Relaxed structures: I41/amd TiO2(112) on I4/mmm Sr3Ti2O7(001)

1 cell of TiO2(112) on 2 of Sr3Ti2O7(001), with [11-1] along [1-10]; the film is strained by +2.9% and +0.9% in the plane and −2.3% along its normal. The learned potential PET-MAD placed the film on the substrate, for up to three pairs of terminations. DFT then relaxed up to 6 Å on each side of the interface, with the rest of the substrate held and the rest of the film rigid, and the same atoms of each slab alone.

The strained slab of I41/amd TiO2(112) alone (32 O and 16 Ti atoms), relaxed in r2SCAN+rVV10:
48
Lattice="3.896 3.896 0 -3.896 3.896 0 0 0 32" pbc="T T F"
O 0.064 2.833 7.117
O 2.818 3.972 7.113
Ti -0.93 1.671 8.087
Ti 1.661 2.976 8.088
O 0.517 1.409 9.08
O 1.405 4.42 9.086
O -1.937 2.943 9.289
O -0.96 5.864 9.289
Ti -2.073 4.615 10.311
Ti 0.711 5.729 10.313
O -3.404 3.453 11.256
O -0.452 4.393 11.253
O 1.04 1.962 11.645
O 1.952 4.949 11.653
Ti -0.237 0.789 12.584
Ti 0.777 3.666 12.579
O -0.482 2.465 13.531
O 2.464 3.405 13.519
O -2.931 3.926 13.918
O 0.014 4.87 13.91
Ti -1.249 3.673 14.864
Ti -0.234 6.55 14.86
O -1.493 5.349 15.811
O 1.452 6.29 15.799
O -0.047 2.915 16.198
O 2.899 3.859 16.19
Ti -1.246 1.643 17.14
Ti 1.635 2.662 17.144
O 0.441 1.382 18.079
O 1.391 4.338 18.091
O -2.009 2.847 18.47
O -1.058 5.8 18.478
Ti -2.257 4.527 19.419
Ti 0.624 5.546 19.424
O -0.543 4.266 20.346
O 0.368 7.254 20.353
O 0.92 1.86 20.741
O 1.854 4.825 20.743
Ti -0.424 0.722 21.685
Ti 0.714 3.479 21.681
O -0.571 2.385 22.687
O 2.376 3.333 22.688
O -3.028 3.927 22.936
O 0.021 4.774 22.929
Ti -1.556 3.677 23.898
Ti -0.225 6.241 23.896
O -1.409 5.276 24.879
O 1.376 6.385 24.875
